Relaxed structures from a DFT study of CH2CH adsorbed on Ni(111)

They can include metastable forms and reference structures, such as a clean host or a free molecule. Learned potentials proposed many of the starting structures, and made any amorphous part.

A slab (C2H3Ni64, net moment 39 μB), relaxed in rev-vdW-DF2 with the first 32 atoms held:
69
Lattice="9.8909 0 0 -4.9455 8.5658 0 0 0 22.5" pbc="T T F"
Ni 0 0 6
Ni 2.473 0 6
Ni 4.946 0 6
Ni 7.418 0 6
Ni -1.236 2.141 6
Ni 1.236 2.141 6
Ni 3.709 2.141 6
Ni 6.182 2.141 6
Ni -2.473 4.283 6
Ni 0 4.283 6
Ni 2.473 4.283 6
Ni 4.946 4.283 6
Ni -3.709 6.424 6
Ni -1.236 6.424 6
Ni 1.236 6.424 6
Ni 3.709 6.424 6
Ni 0 1.428 8.019
Ni 2.473 1.428 8.019
Ni 4.946 1.428 8.019
Ni 7.418 1.428 8.019
Ni -1.236 3.569 8.019
Ni 1.236 3.569 8.019
Ni 3.709 3.569 8.019
Ni 6.182 3.569 8.019
Ni -2.473 5.71 8.019
Ni 0 5.71 8.019
Ni 2.473 5.71 8.019
Ni 4.946 5.71 8.019
Ni -3.709 7.852 8.019
Ni -1.236 7.852 8.019
Ni 1.236 7.852 8.019
Ni 3.709 7.852 8.019
Ni 1.24 0.708 10.034
Ni 6.187 0.711 10.028
Ni 8.669 0.705 10.042
Ni 0.003 2.849 10.027
Ni 2.481 2.848 10.029
Ni 4.954 2.852 10.027
Ni 7.424 2.852 10.029
Ni -1.233 4.992 10.025
Ni 1.244 4.993 10.03
Ni 3.722 4.993 10.024
Ni -2.473 7.131 10.041
Ni 0.004 7.136 10.026
Ni 2.482 7.138 10.025
Ni 4.96 7.141 10.043
Ni 3.7 0.698 10.051
Ni 6.191 5.011 10.055
Ni -1.231 2.138 12.029
Ni 3.727 2.147 12.024
Ni 6.192 2.132 12.03
Ni 1.241 2.183 12.016
Ni -2.454 4.259 12.03
Ni 0.011 4.281 12.026
Ni 2.483 4.281 12.027
Ni 4.949 4.256 12.023
Ni -1.193 6.402 12.009
Ni 1.248 6.421 12.027
Ni 3.684 6.408 11.999
Ni 0.024 8.56 12.028
Ni 2.484 8.564 12.024
Ni 0.004 0.027 12.109
Ni 2.505 0.014 12.084
Ni 6.196 6.357 12.143
C -3.762 7.885 13.415
H -2.832 8.455 13.808
C 5.86 6.708 14.151
H 4.832 6.404 14.37
H -3.281 6.311 14.845

A slab (C2H3Ni64, net moment 38.8 μB), relaxed in rev-vdW-DF2 with the first 32 atoms held:
69
Lattice="9.8909 0 0 -4.9455 8.5658 0 0 0 22.5" pbc="T T F"
Ni 0 0 6
Ni 2.473 0 6
Ni 4.946 0 6
Ni 7.418 0 6
Ni -1.236 2.141 6
Ni 1.236 2.141 6
Ni 3.709 2.141 6
Ni 6.182 2.141 6
Ni -2.473 4.283 6
Ni 0 4.283 6
Ni 2.473 4.283 6
Ni 4.946 4.283 6
Ni -3.709 6.424 6
Ni -1.236 6.424 6
Ni 1.236 6.424 6
Ni 3.709 6.424 6
Ni 0 1.428 8.019
Ni 2.473 1.428 8.019
Ni 4.946 1.428 8.019
Ni 7.418 1.428 8.019
Ni -1.236 3.569 8.019
Ni 1.236 3.569 8.019
Ni 3.709 3.569 8.019
Ni 6.182 3.569 8.019
Ni -2.473 5.71 8.019
Ni 0 5.71 8.019
Ni 2.473 5.71 8.019
Ni 4.946 5.71 8.019
Ni -3.709 7.852 8.019
Ni -1.236 7.852 8.019
Ni 1.236 7.852 8.019
Ni 3.709 7.852 8.019
Ni 1.243 0.721 10.032
Ni 3.707 0.703 10.044
Ni 6.19 0.709 10.029
Ni 7.42 2.847 10.025
Ni 0.004 2.852 10.031
Ni 2.484 2.855 10.025
Ni -1.235 4.992 10.025
Ni 1.24 4.992 10.028
Ni 3.719 4.995 10.028
Ni 6.184 4.994 10.028
Ni -2.465 7.143 10.034
Ni 0.005 7.133 10.025
Ni 2.482 7.136 10.031
Ni 4.958 7.144 10.039
Ni 8.677 0.705 10.052
Ni 4.934 2.838 10.05
Ni 6.184 2.132 12.03
Ni -1.238 2.154 12.015
Ni -0.003 4.297 12.028
Ni 2.486 4.326 12.023
Ni 4.95 4.271 12.028
Ni 7.422 4.269 12.027
Ni -1.216 6.403 12.019
Ni 1.248 6.428 12.028
Ni 3.718 6.419 12.027
Ni 6.193 6.377 12.02
Ni 0.036 8.548 12.017
Ni 2.485 8.564 12.03
Ni 3.701 2.132 12.097
Ni 1.252 2.236 12.058
Ni -2.455 8.507 12.088
Ni -4.934 8.554 12.088
C 2.238 1.375 13.435
C 1.465 0.216 13.799
H 0.335 0.321 13.859
H 3.02 1.733 14.139
H -3.15 8.114 14.607

A slab (C2H3Ni64, net moment 38.7 μB), relaxed in rev-vdW-DF2 with the first 32 atoms held:
69
Lattice="9.8909 0 0 -4.9455 8.5658 0 0 0 22.5" pbc="T T F"
Ni 0 0 6
Ni 2.473 0 6
Ni 4.946 0 6
Ni 7.418 0 6
Ni -1.236 2.141 6
Ni 1.236 2.141 6
Ni 3.709 2.141 6
Ni 6.182 2.141 6
Ni -2.473 4.283 6
Ni 0 4.283 6
Ni 2.473 4.283 6
Ni 4.946 4.283 6
Ni -3.709 6.424 6
Ni -1.236 6.424 6
Ni 1.236 6.424 6
Ni 3.709 6.424 6
Ni 0 1.428 8.019
Ni 2.473 1.428 8.019
Ni 4.946 1.428 8.019
Ni 7.418 1.428 8.019
Ni -1.236 3.569 8.019
Ni 1.236 3.569 8.019
Ni 3.709 3.569 8.019
Ni 6.182 3.569 8.019
Ni -2.473 5.71 8.019
Ni 0 5.71 8.019
Ni 2.473 5.71 8.019
Ni 4.946 5.71 8.019
Ni -3.709 7.852 8.019
Ni -1.236 7.852 8.019
Ni 1.236 7.852 8.019
Ni 3.709 7.852 8.019
Ni 1.241 0.723 10.047
Ni 3.715 0.721 10.04
Ni 6.187 0.709 10.029
Ni 8.661 0.709 10.029
Ni 0.015 2.842 10.043
Ni 4.941 2.846 10.042
Ni 2.472 2.855 10.033
Ni 7.425 2.851 10.029
Ni -1.228 4.99 10.02
Ni 1.252 4.987 10.039
Ni 3.71 4.989 10.033
Ni 6.185 4.991 10.023
Ni -2.468 7.138 10.024
Ni 0.006 7.132 10.03
Ni 2.479 7.13 10.029
Ni 4.951 7.135 10.032
Ni 6.198 2.129 12.024
Ni 8.638 2.128 12.022
Ni -2.467 4.278 12.024
Ni -0.022 4.298 11.998
Ni 4.982 4.302 12.014
Ni -3.701 6.417 12.026
Ni -1.23 6.415 12.025
Ni 1.243 6.42 12.028
Ni 3.715 6.42 12.03
Ni -2.465 8.519 12.013
Ni 0.015 8.549 12.026
Ni 4.94 8.544 12.028
Ni 2.477 8.554 12.03
Ni 1.201 2.101 12.146
Ni 3.729 2.119 12.083
Ni 2.499 4.299 12.115
C 2.485 2.932 13.422
H 3.45 2.425 13.815
C 1.329 2.567 14.152
H 0.545 3.298 14.369
H 1.368 1.717 14.844

A slab (C2H3Ni64, net moment 38.6 μB), relaxed in rev-vdW-DF2 with the first 32 atoms held:
69
Lattice="9.8909 0 0 -4.9455 8.5658 0 0 0 22.5" pbc="T T F"
Ni 0 0 6
Ni 2.473 0 6
Ni 4.946 0 6
Ni 7.418 0 6
Ni -1.236 2.141 6
Ni 1.236 2.141 6
Ni 3.709 2.141 6
Ni 6.182 2.141 6
Ni -2.473 4.283 6
Ni 0 4.283 6
Ni 2.473 4.283 6
Ni 4.946 4.283 6
Ni -3.709 6.424 6
Ni -1.236 6.424 6
Ni 1.236 6.424 6
Ni 3.709 6.424 6
Ni 0 1.428 8.019
Ni 2.473 1.428 8.019
Ni 4.946 1.428 8.019
Ni 7.418 1.428 8.019
Ni -1.236 3.569 8.019
Ni 1.236 3.569 8.019
Ni 3.709 3.569 8.019
Ni 6.182 3.569 8.019
Ni -2.473 5.71 8.019
Ni 0 5.71 8.019
Ni 2.473 5.71 8.019
Ni 4.946 5.71 8.019
Ni -3.709 7.852 8.019
Ni -1.236 7.852 8.019
Ni 1.236 7.852 8.019
Ni 3.709 7.852 8.019
Ni 1.241 0.7 10.043
Ni 3.704 0.705 10.04
Ni 6.185 0.71 10.03
Ni 0 2.848 10.023
Ni 2.476 2.847 10.026
Ni 4.948 2.852 10.028
Ni 7.419 2.85 10.027
Ni -1.237 4.993 10.029
Ni 1.24 4.992 10.03
Ni 3.716 4.995 10.026
Ni 6.183 5.012 10.05
Ni -2.47 7.136 10.034
Ni 0.003 7.137 10.026
Ni 2.477 7.138 10.025
Ni 4.95 7.143 10.04
Ni 8.672 0.701 10.055
Ni 3.712 2.131 12.024
Ni 6.178 2.137 12.029
Ni 1.243 2.171 12.001
Ni 8.64 2.152 12.021
Ni 0.007 4.276 12.027
Ni 2.477 4.274 12.028
Ni 4.941 4.265 12.027
Ni 7.427 4.265 12.025
Ni -1.19 6.397 12.018
Ni 1.243 6.416 12.026
Ni 3.681 6.399 12.008
Ni 0.005 8.561 12.029
Ni 2.454 8.564 12.029
Ni 9.837 0.021 12.143
Ni 6.188 6.39 12.084
Ni -2.438 8.548 12.11
C -3.634 7.879 13.411
H -3.607 6.788 13.805
C 0.425 0.138 14.144
H 0.676 1.18 14.363
H 4.651 8.252 14.836
